Relaxed structures from a DFT study of the reaction CN* → C* + N* on Mo(110) precovered with 10.7 O per nm²

They can include metastable forms and reference structures, such as a clean host or a free molecule. Learned potentials proposed many of the starting structures, and made any amorphous part.

A slab (Mo64O12), relaxed in rev-vdW-DF2 with the first 32 atoms held:
76
Lattice="10.9074 0 0 -3.6358 10.2836 0 0 0 22.5" pbc="T T F"
Mo 0 0 6
Mo 2.727 0 6
Mo 5.454 0 6
Mo 8.181 0 6
Mo -0.909 2.571 6
Mo 1.818 2.571 6
Mo 4.545 2.571 6
Mo 7.272 2.571 6
Mo -1.818 5.142 6
Mo 0.909 5.142 6
Mo 3.636 5.142 6
Mo 6.363 5.142 6
Mo -2.727 7.713 6
Mo 0 7.713 6
Mo 2.727 7.713 6
Mo 5.454 7.713 6
Mo 0.909 1.285 8.226
Mo 3.636 1.285 8.226
Mo 6.363 1.285 8.226
Mo 9.089 1.285 8.226
Mo 0 3.856 8.226
Mo 2.727 3.856 8.226
Mo 5.454 3.856 8.226
Mo 8.181 3.856 8.226
Mo -0.909 6.427 8.226
Mo 1.818 6.427 8.226
Mo 4.545 6.427 8.226
Mo 7.272 6.427 8.226
Mo -1.818 8.998 8.226
Mo 0.909 8.998 8.226
Mo 3.636 8.998 8.226
Mo 6.363 8.998 8.226
Mo 7.29 2.585 10.423
Mo 6.385 5.16 10.409
Mo -0.898 2.548 10.49
Mo 1.875 2.524 10.495
Mo 4.6 2.555 10.454
Mo -1.807 5.121 10.475
Mo 0.949 5.085 10.482
Mo 3.677 5.126 10.454
Mo -2.724 7.709 10.475
Mo 0.003 7.661 10.454
Mo 2.746 7.693 10.508
Mo 5.447 7.723 10.452
Mo -0.883 10.25 10.477
Mo 1.859 10.26 10.475
Mo 4.531 10.282 10.488
Mo 7.272 10.28 10.475
Mo 5.572 4.008 12.631
Mo 4.673 6.446 12.615
Mo 3.75 0.939 12.694
Mo 1.015 1.207 12.739
Mo 9.099 1.395 12.693
Mo 6.418 1.507 12.658
Mo 2.909 3.653 12.659
Mo 0.134 3.773 12.732
Mo 8.233 3.967 12.673
Mo -0.804 6.334 12.718
Mo 7.343 6.497 12.652
Mo 0.896 8.658 12.669
Mo -1.776 8.907 12.74
Mo 6.36 9.092 12.704
Mo 1.961 6.145 12.752
Mo 3.477 9.193 12.91
O 4.545 2.622 13.685
O 1.922 10.277 13.692
O 4.88 8.112 13.761
O 2.314 0.245 13.933
O 10.385 0.444 13.894
O 1.516 2.867 13.889
O 9.521 2.994 13.88
O 0.536 5.392 13.927
O 8.61 5.55 13.89
O 2.285 7.766 13.864
O 7.639 8.077 13.885
O -0.492 7.943 13.951
